Relaxed point defects in HfZr3O8 (P-42m)

Each is one defect in a periodic cell, named by the atoms that it adds and removes. Nearby atoms may have rearranged, and its site needn't be the most stable one. Unless it was free, the lattice is the bulk crystal's, which may come from another functional.

One interstitial Li atom (Hf8LiO64Zr24, charge -1), loosely relaxed in r2SCAN:
97
Lattice="0 0 -10.4428 0 10.1685 -5.2214 10.1685 0 -5.2214" pbc="T T T"
Zr 7.67 10.128 -18.182
O 8.922 8.788 -17.064
O 6.435 9.012 -16.541
O 8.626 6.054 -16.422
Hf 10.142 0.014 -15.608
Hf 5.178 5.103 -15.571
Zr 2.54 7.645 -15.59
Zr 7.581 7.616 -15.588
Hf 5.046 10.15 -15.53
Hf 10.022 10.128 -15.535
O 9.044 3.639 -14.843
O 3.847 8.793 -14.487
O 8.853 8.79 -14.46
O 6.374 6.388 -14.433
O 6.444 3.894 -14.189
O 1.246 9.172 -14.174
O 8.905 1.144 -14.143
O 3.893 6.064 -14.13
O 9.048 6.227 -13.896
O 6.264 8.917 -13.915
Zr 5.118 2.568 -13.254
Zr 10.09 2.539 -13.221
Zr 0.187 7.808 -13.052
Zr 4.907 7.474 -13.036
Zr 7.532 5.177 -12.911
Zr 2.341 5.286 -12.928
Zr 2.733 9.966 -12.892
Zr 7.65 10.074 -12.918
O 3.567 3.652 -12.439
O 8.693 3.662 -12.221
O 6.451 1.362 -12.142
O 8.982 8.812 -11.858
O 6.251 6.428 -11.81
O 0.984 6.412 -11.698
O 4.068 8.839 -11.711
O 8.978 1.206 -11.552
O 1.093 3.939 -11.592
O 6.216 3.859 -11.576
O 3.848 1.125 -11.498
O 1.293 9.114 -11.465
O 3.712 6.141 -11.412
O 8.737 6.182 -11.287
O 6.583 9.097 -11.239
Zr 2.503 2.596 -10.912
Zr 7.603 2.553 -10.612
Zr 2.513 7.65 -10.609
Hf 5.158 5.094 -10.31
Zr 7.652 7.643 -10.319
Hf 5.041 10.1 -10.269
Hf 0.057 5.165 -10.231
O 1.164 1.537 -9.754
O 3.935 3.554 -9.763
O 9.004 3.702 -9.619
O 6.301 1.347 -9.536
O 8.944 8.856 -9.265
O 6.409 6.385 -9.233
O 1.385 6.472 -9.203
O 3.767 8.739 -9.227
O 6.419 3.885 -8.983
O 8.852 1.148 -8.927
O 1.299 3.937 -8.893
O 1.173 9.066 -8.87
O 3.886 1.099 -8.8
O 3.971 6.089 -8.78
O 9.007 6.316 -8.66
O 6.298 8.909 -8.712
Li 2.564 2.481 -8.373
Zr 10.142 2.563 -8.052
Zr 5.213 2.543 -7.98
Zr 5.036 7.537 -7.796
Zr 0.069 7.713 -7.804
Zr 2.668 10.058 -7.752
Zr 2.418 5.201 -7.698
Zr 7.609 5.162 -7.715
O 1.519 1.485 -7.186
O 3.562 3.553 -7.177
O 8.663 3.584 -7.058
O 6.453 1.355 -6.918
O 1.166 6.445 -6.579
O 6.259 6.4 -6.607
O 3.871 8.774 -6.61
O 6.222 3.838 -6.37
O 8.951 1.188 -6.307
O 1.168 3.926 -6.306
O 1.353 8.984 -6.25
O 3.832 1.104 -6.192
O 3.704 6.21 -6.195
Zr 2.518 2.536 -5.424
Zr 7.622 2.539 -5.392
Hf 0.056 5.135 -5.103
O 4.069 3.535 -4.564
O 1.085 1.435 -4.508
O 6.327 1.327 -4.288
O 1.251 6.461 -4.029
O 1.306 3.945 -3.737
O 3.848 1.111 -3.64
O 1.4 1.38 -1.915

One interstitial Li atom (Hf8LiO64Zr24, atomic moments summing to 0.7 μB), relaxed in r2SCAN:
97
Lattice="0 0 -10.4428 0 10.1685 -5.2214 10.1685 0 -5.2214" pbc="T T T"
Zr 7.653 10.147 -18.206
O 8.897 8.806 -17.092
O 6.383 8.993 -16.592
O 8.695 6.122 -16.494
Hf 10.128 0.002 -15.596
Hf 5.172 5.117 -15.558
Zr 7.586 7.631 -15.626
Zr 2.529 7.658 -15.642
Hf 10.043 10.127 -15.552
Hf 5.024 10.137 -15.513
O 9.049 3.651 -14.847
O 6.41 6.391 -14.455
O 3.798 8.797 -14.465
O 8.856 8.803 -14.487
O 6.452 3.879 -14.196
O 8.898 1.152 -14.15
O 3.941 6.14 -14.053
O 1.216 9.091 -14.118
O 6.272 8.932 -13.982
O 9.037 6.225 -13.936
Zr 10.085 2.54 -13.22
Zr 5.13 2.571 -13.233
Zr 5.027 7.545 -13.017
Zr 0.097 7.749 -13.039
Zr 2.396 5.232 -12.935
Zr 7.551 5.156 -12.933
Zr 2.681 10.017 -12.895
Zr 7.658 10.11 -12.945
O 3.593 3.645 -12.37
O 8.686 3.646 -12.225
O 6.463 1.378 -12.139
O 8.941 8.818 -11.881
O 1.066 6.401 -11.752
O 6.277 6.404 -11.83
O 3.977 8.828 -11.771
O 1.103 3.915 -11.592
O 6.219 3.86 -11.57
O 3.83 1.114 -11.466
O 8.986 1.203 -11.549
O 1.294 9.062 -11.454
O 3.709 6.175 -11.395
O 8.78 6.206 -11.328
O 6.485 9.016 -11.336
Zr 2.496 2.58 -10.848
Zr 7.61 2.552 -10.604
Zr 2.517 7.643 -10.499
Zr 7.628 7.64 -10.363
Hf 5.142 5.096 -10.324
Hf 0.064 5.158 -10.271
Hf 5.033 10.121 -10.307
O 1.179 1.471 -9.707
O 3.944 3.576 -9.715
O 9.033 3.7 -9.626
O 6.295 1.335 -9.529
O 8.916 8.841 -9.288
O 1.355 6.429 -9.212
O 6.408 6.375 -9.25
O 3.788 8.783 -9.248
O 6.439 3.874 -8.986
O 8.857 1.162 -8.932
O 1.326 3.9 -8.907
O 1.195 9.004 -8.863
O 3.869 1.124 -8.779
O 3.943 6.16 -8.783
O 6.315 8.908 -8.767
O 9.021 6.282 -8.707
Li 2.572 2.498 -8.305
Zr 5.214 2.564 -7.978
Zr 10.149 2.563 -8.038
Zr 5.067 7.582 -7.799
Zr 0.029 7.685 -7.802
Zr 2.647 10.086 -7.762
Zr 2.432 5.195 -7.703
Zr 7.596 5.152 -7.727
O 1.494 1.495 -7.142
O 3.571 3.562 -7.139
O 8.667 3.593 -7.047
O 6.425 1.335 -6.898
O 6.273 6.398 -6.622
O 1.192 6.463 -6.589
O 3.834 8.764 -6.63
O 6.219 3.845 -6.365
O 8.94 1.18 -6.309
O 1.168 3.944 -6.304
O 3.791 1.109 -6.167
O 3.706 6.195 -6.165
O 1.326 9 -6.233
Zr 7.617 2.542 -5.383
Zr 2.504 2.568 -5.386
Hf 0.068 5.157 -5.088
O 1.125 1.389 -4.46
O 4.04 3.588 -4.507
O 6.336 1.308 -4.286
O 1.313 6.45 -4.01
O 1.337 3.912 -3.736
O 3.867 1.129 -3.617
O 1.392 1.388 -1.877

One interstitial Li atom (Hf16LiO128Zr48, charge +1), relaxed in r2SCAN:
193
Lattice="-10.1685 -10.1685 0 10.1685 -10.1685 0 0 -10.1685 10.4428" pbc="T T T"
Zr 2.542 -12.715 0
Zr 7.613 -12.726 0.005
Li -7.625 -10.169 0.003
Hf -4.971 -10.167 0.003
Hf -0.007 -10.169 0
Hf 5.091 -10.169 0
Hf 10.057 -10.171 0.003
Zr -2.528 -7.611 0.005
Zr 2.543 -7.623 0
Hf -5.069 -5.072 0.004
Hf -0.014 -5.097 0.004
O 1.33 -19.165 0.935
O -6.412 -11.342 0.935
O -1.249 -16.514 1.03
O 3.842 -16.475 1.036
O -3.835 -13.992 1.029
O 1.254 -14.015 1.027
O 6.336 -13.994 1.029
O -1.27 -11.424 1.026
O 3.826 -11.418 1.014
O 8.886 -11.443 1.045
O -3.8 -8.895 1.045
O 1.26 -8.92 1.014
O 6.355 -8.914 1.026
O -1.251 -6.343 1.029
O 3.831 -6.323 1.027
O 1.243 -3.863 1.036
O -1.24 -19.085 1.559
O 1.307 -16.577 1.566
O -3.797 -16.534 1.571
O -1.286 -13.973 1.57
O 3.795 -13.958 1.575
O -6.39 -13.93 1.565
O -8.883 -11.472 1.637
O 1.278 -11.459 1.575
O -3.842 -11.422 1.559
O 6.358 -11.447 1.576
O -6.367 -8.867 1.637
O -1.272 -8.891 1.576
O 3.807 -8.88 1.574
O -3.798 -6.361 1.575
O 1.291 -6.381 1.575
O -1.285 -3.809 1.575
Zr -0.001 -22.883 2.623
Zr -0.011 -17.786 2.617
Zr 5.086 -17.792 2.623
Zr -2.542 -15.253 2.614
Zr 7.627 -15.253 2.623
Zr 2.55 -15.249 2.617
Zr -5.073 -12.72 2.616
Zr 0.002 -12.71 2.612
Zr 5.079 -12.706 2.61
Zr -2.537 -10.159 2.62
Zr 2.543 -10.169 2.603
Zr 7.622 -10.179 2.62
Zr 0.006 -7.632 2.611
Zr 5.083 -7.628 2.612
Zr 2.536 -5.089 2.617
Zr 2.542 -20.337 2.691
O -3.8 -19.051 3.647
O 1.267 -19.038 3.642
O -6.365 -16.537 3.647
O -1.282 -16.541 3.643
O -3.802 -13.966 3.643
O 1.281 -13.97 3.647
O 6.365 -13.966 3.647
O -6.351 -11.469 3.642
O -1.284 -11.455 3.647
O 3.799 -11.452 3.634
O 1.285 -8.886 3.634
O -1.281 -6.372 3.647
O -1.274 -21.616 3.66
O 3.796 -16.543 3.657
O -8.88 -13.964 3.657
O -3.81 -8.89 3.66
O 1.271 -21.575 4.235
O -1.261 -19.08 4.194
O 3.813 -19.1 4.235
O -3.824 -16.501 4.198
O 1.251 -16.501 4.193
O 6.34 -16.505 4.203
O -6.334 -14.005 4.193
O -1.26 -14.005 4.198
O 3.824 -14.006 4.19
O 8.913 -14.001 4.203
O -3.823 -11.426 4.194
O 1.25 -11.427 4.197
O 6.348 -11.417 4.19
O -1.263 -8.921 4.19
O 3.834 -8.911 4.196
O 1.261 -6.332 4.191
Hf -5.074 -20.332 5.211
Hf -0.011 -20.332 5.233
Zr -7.62 -17.788 5.212
Zr -2.542 -17.795 5.222
Zr 2.536 -17.787 5.232
Zr 7.626 -17.793 5.222
Hf -5.085 -15.253 5.221
Hf 0 -15.253 5.221
Hf 5.083 -15.253 5.221
Zr -7.62 -12.719 5.231
Zr -2.542 -12.712 5.222
Zr 2.537 -12.719 5.212
Zr 7.627 -12.714 5.222
Hf -5.074 -10.174 5.232
Hf -0.01 -10.175 5.211
Hf 0.001 -5.085 5.221
O 3.834 -21.595 6.247
O 1.25 -19.08 6.246
O -6.334 -16.502 6.249
O -1.259 -16.501 6.245
O 8.912 -16.505 6.24
O -3.824 -14.005 6.245
O 1.251 -14.005 6.249
O 6.341 -14.002 6.24
O 3.814 -11.406 6.208
O 1.271 -8.932 6.208
O 1.261 -24.175 6.252
O -1.263 -21.585 6.254
O -3.823 -19.08 6.251
O 6.348 -19.09 6.254
O 3.824 -16.5 6.252
O -1.261 -11.426 6.251
O -1.28 -24.134 6.796
O -3.809 -21.617 6.785
O 1.285 -21.621 6.809
O -1.284 -19.052 6.797
O 3.8 -19.055 6.809
O -6.35 -19.039 6.801
O -8.88 -16.542 6.785
O -3.802 -16.541 6.8
O 1.282 -16.537 6.796
O 6.366 -16.541 6.796
O -6.365 -13.97 6.796
O -1.282 -13.966 6.8
O 3.796 -13.965 6.785
O -3.799 -11.455 6.797
O 1.267 -11.468 6.801
O -1.274 -8.89 6.785
Zr 2.535 -25.417 7.825
Zr 0.006 -22.874 7.832
Zr -2.539 -20.347 7.825
Zr 2.543 -20.337 7.84
Zr 7.624 -20.328 7.825
Zr -5.072 -17.787 7.826
Zr 0.002 -17.796 7.831
Zr 5.079 -17.801 7.832
Zr -2.542 -15.253 7.83
Zr 2.55 -15.258 7.826
Zr 7.627 -15.253 7.821
Zr -5.085 -12.71 7.831
Zr -0.012 -12.72 7.826
Zr 5.085 -12.715 7.82
Zr 2.542 -10.169 7.754
Zr -0.001 -7.622 7.82
O -6.375 -21.649 8.805
O -8.878 -19.026 8.805
O -1.286 -26.699 8.868
O -3.797 -24.144 8.868
O 1.29 -24.124 8.867
O -1.273 -21.615 8.868
O 3.807 -21.628 8.868
O -3.842 -19.083 8.886
O 6.358 -19.06 8.868
O 1.278 -19.048 8.868
O -6.391 -16.578 8.876
O 3.795 -16.551 8.867
O -1.286 -16.535 8.873
O -3.797 -13.972 8.872
O 1.307 -13.929 8.876
O -1.241 -11.423 8.886
O 1.243 -26.639 9.406
O -1.252 -24.162 9.414
O 3.83 -24.184 9.416
O -3.802 -21.609 9.4
O 1.259 -21.585 9.429
O 6.355 -21.592 9.418
O -1.27 -19.082 9.418
O 3.826 -19.09 9.429
O 8.887 -19.066 9.4
O -3.834 -16.513 9.414
O 1.255 -16.49 9.416
O 6.337 -16.512 9.414
O -1.249 -13.993 9.414
O 3.842 -14.036 9.406
O -6.413 -19.169 9.508
O 1.33 -11.337 9.508
Zr 2.54 -27.86 10.441
Hf -0.016 -25.408 10.441
Zr -2.53 -22.893 10.437
Zr 7.614 -17.782 10.437
Hf 5.101 -15.267 10.441
Zr 2.544 -12.815 10.44
